Relaxed point defects in Ba8HfTa3Ir4O24 (Pm-3m)

Each is one defect in a periodic cell, named by the atoms that it adds and removes. Nearby atoms may have rearranged, and its site needn't be the most stable one. Unless it was free, the lattice is the bulk crystal's, which may come from another functional.

One O vacancy (Ba16Hf2Ir8O47Ta6, net moment 1.2 μB), relaxed in r2SCAN:
79
Lattice="8.1313 8.1313 0 8.1313 0 8.1313 -16.2625 -16.2625 -16.2625" pbc="T T T"
O -12.19 -12.189 -14.269
Ba -10.166 -10.18 -14.214
O -8.018 -8.131 -14.249
O -12.19 -14.269 -12.189
Ir -12.191 -12.197 -12.197
O -10.12 -12.197 -12.197
Ta -8.135 -12.197 -12.197
O -8.128 -10.203 -12.2
Ir -8.118 -8.131 -12.207
O -6.056 -8.131 -12.171
Ta -4.068 -8.131 -12.192
Ba -10.166 -14.214 -10.18
O -8.128 -12.2 -10.203
O -4.063 -8.131 -10.198
Ba -6.117 -10.143 -10.143
Ba -6.117 -6.119 -10.143
O -4.058 -4.073 -10.125
O -8.018 -14.249 -8.131
Ir -8.118 -12.207 -8.131
O -6.056 -12.171 -8.131
Ta -4.068 -12.192 -8.131
O -4.063 -10.198 -8.131
O -6.097 -8.131 -8.131
Ir -4.082 -8.131 -8.131
O -2.047 -8.131 -8.131
Hf -0.12 -8.131 -8.131
O -4.063 -6.064 -8.131
Ta -4.068 -4.07 -8.131
O -2.07 -4.08 -8.131
O -0.028 -2.054 -8.131
Ba -6.117 -10.143 -6.119
O -4.063 -8.131 -6.064
Ba -6.117 -6.119 -6.119
Ba -2.035 -6.083 -6.083
Ba 2.041 -6.062 -6.062
O -4.058 -4.073 -6.138
O 0.003 -4.069 -6.06
O -4.058 -10.125 -4.073
Ta -4.068 -8.131 -4.07
O -2.07 -8.131 -4.08
O -4.058 -6.138 -4.073
O 0.003 -6.06 -4.069
Ir -4.06 -4.066 -4.066
O -1.989 -4.066 -4.066
Ta -0.004 -4.066 -4.066
O 1.994 -4.066 -4.066
O 0.003 -2.071 -4.062
Ir 0.014 0 -4.056
O 2.075 0 -4.092
O -0.028 -8.131 -2.054
O 0.003 -4.062 -2.071
Ba 2.041 -2.069 -2.069
O 4.016 0 -2.08
Ba -2.035 -2.048 -2.048
Ba 6.099 -2.006 -2.006
O 0.113 0 -2.013
Ba 6.099 2.006 -2.006
O 4.073 4.073 -1.993
Ir 0.014 -4.056 0
O 2.075 -4.092 0
O 4.016 -2.08 0
O 0.113 -2.013 0
Ir 3.953 0 0
O 6.06 0 0
Hf 8.112 0 0
O 4.016 2.08 0
O 8.103 2.054 0
O 6.061 4.08 0
Ba 6.099 -2.006 2.006
Ba 6.099 2.006 2.006
O 4.016 0 2.08
O 8.103 0 2.054
O 8.135 4.069 2.071
Ba 10.173 6.062 2.069
O 4.073 -1.993 4.073
O 6.061 0 4.08
O 8.135 2.071 4.069
O 10.125 4.066 4.066
Ba 10.173 2.069 6.062
